Relaxed crystal structures

Mg2Pt (I4/mcm), relaxed in r2SCAN+rVV10:
{"group": "I4/mcm", "cell": {"a": 6.287, "c": 5.628}, "sites": [["Pt", "4a", 0, 0, 0.25], ["Mg", "8h", 0.1813, 0.6813, 0]]}

Sr2Pt (R-3m), relaxed in r2SCAN+rVV10:
{"group": "R-3m", "cell": {"a": 4.381, "c": 20.486}, "sites": [["Sr", "6c", 0, 0, 0.2553], ["Pt", "3a", 0, 0, 0]]}

Ca2Pt (Fm-3m), relaxed in r2SCAN+rVV10:
{"group": "Fm-3m", "cell": {"a": 6.903}, "sites": [["Pt", "4a", 0, 0, 0], ["Ca", "8c", 0.25, 0.25, 0.25]]}

LiScPt (F-43m), relaxed in PBE:
{"group": "F-43m", "cell": {"a": 6.215}, "sites": [["Pt", "4a", 0, 0, 0], ["Li", "4c", 0.25, 0.25, 0.25], ["Sc", "4d", 0.75, 0.75, 0.75]]}

Ba2Pt (Fm-3m), relaxed in r2SCAN+rVV10:
{"group": "Fm-3m", "cell": {"a": 7.592}, "sites": [["Pt", "4a", 0, 0, 0], ["Ba", "8c", 0.25, 0.25, 0.25]]}

Sr3CaPt2 (P-4m2), relaxed in r2SCAN+rVV10:
{"group": "P-4m2", "cell": {"a": 5.099, "c": 7.21}, "sites": [["Ca", "1a", 0, 0, 0], ["Sr", "1b", 0.5, 0.5, 0], ["Sr", "1c", 0.5, 0.5, 0.5], ["Sr", "1d", 0, 0, 0.5], ["Pt", "2g", 0, 0.5, 0.2431]]}

BaSr3Pt2 (P-4m2), relaxed in r2SCAN+rVV10:
{"group": "P-4m2", "cell": {"a": 5.227, "c": 7.391}, "sites": [["Ba", "1a", 0, 0, 0], ["Sr", "1b", 0.5, 0.5, 0], ["Sr", "1c", 0.5, 0.5, 0.5], ["Sr", "1d", 0, 0, 0.5], ["Pt", "2g", 0, 0.5, 0.2545]]}
